Relaxed structures: GaAs0.6875Sb0.3125/AlAs0.9375Sb0.0625 on GaAs(001)

Each layer is strained to the substrate's lattice, and an alloy is one quasirandom cell.

A superlattice of the two layers (Al24As41Ga24Sb7), relaxed in r2SCAN:
96
Lattice="7.9917 0 0 0 7.9917 0 0 0 34.9931" pbc="T T T"
Ga 0.074 7.977 0.738
Ga 3.914 7.99 0.71
Ga 0.002 4.012 0.846
Ga 3.993 4 0.82
As 2.005 7.983 2.214
As 2.006 4.007 2.267
As 5.985 4.006 2.28
Sb 5.981 7.981 2.259
Ga 2 1.978 3.658
Ga 2.013 6.016 3.687
Ga 5.991 2.078 3.774
Ga 5.98 5.913 3.804
As 0.035 1.994 5.134
As 3.96 1.995 5.144
As 0.036 6 5.148
As 3.961 5.999 5.2
Ga 0.095 3.994 6.531
Ga 0.007 0.005 6.595
Ga 3.991 0.03 6.634
Ga 3.896 3.97 6.574
As 1.981 0.021 8.063
As 6.016 0.038 8.061
As 1.975 3.967 8.051
Sb 6.011 3.98 8.076
Ga 1.996 5.974 9.429
Ga 1.93 2.01 9.532
Ga 5.992 6.107 9.543
Ga 6.097 1.91 9.647
As 0.054 2.004 11.122
Sb 3.974 1.994 11.134
Sb 0.038 5.997 11.109
Sb 3.956 5.989 11.121
Ga 0.118 0.092 12.628
Ga 0.003 3.917 12.684
Ga 3.862 7.986 12.735
Ga 4.006 3.991 12.782
As 1.961 0.017 14.22
Sb 6.014 0.009 14.154
As 1.979 3.975 14.167
As 6.022 3.968 14.181
Ga 1.994 2.013 15.645
Ga 1.97 5.975 15.608
Ga 5.995 2.068 15.709
Ga 6.022 5.906 15.671
As 3.981 5.972 17.047
As 0.015 2.016 17.112
As 3.979 2.017 17.1
As 0.017 5.969 17.104
Al 0.018 3.995 18.547
Al 3.976 4.009 18.518
Al 0.001 7.987 18.506
Al 3.994 7.975 18.48
As 5.983 4.003 19.938
As 2.007 7.981 19.929
As 5.984 7.981 19.924
As 2.007 4.003 19.973
Al 2.013 1.987 21.363
Al 5.976 1.994 21.351
Al 2 6.002 21.39
Al 5.989 5.995 21.377
As 3.998 1.993 22.811
As 7.988 1.993 22.753
As 3.998 5.996 22.822
As 7.987 5.996 22.81
Al 7.988 0.027 24.208
Al 3.995 3.992 24.247
Al 7.99 3.967 24.204
Al 3.996 0.001 24.251
As 1.976 0.025 25.657
As 6.013 0.025 25.656
As 1.976 3.97 25.657
As 6.013 3.97 25.657
Al 1.897 5.994 27.041
Al 6.091 5.996 27.038
Al 1.99 1.996 27.135
Al 5.998 1.994 27.132
As 3.996 1.992 28.571
As 7.987 1.993 28.573
Sb 3.997 5.999 28.572
As 7.988 5.999 28.575
Al 7.99 0.006 30.023
Al 7.981 3.99 30.002
Al 3.994 0.098 30.117
Al 4.003 3.897 30.095
As 1.971 0.02 31.505
As 6.017 0.02 31.507
As 1.971 3.976 31.452
As 6.017 3.976 31.492
Al 1.97 2.026 32.924
Al 1.994 5.966 32.884
Al 5.994 5.988 32.912
Al 6.019 2.004 32.953
As 3.98 2.027 34.33
As 0.013 5.966 34.331
As 3.98 5.966 34.32
As 0.013 2.026 34.385
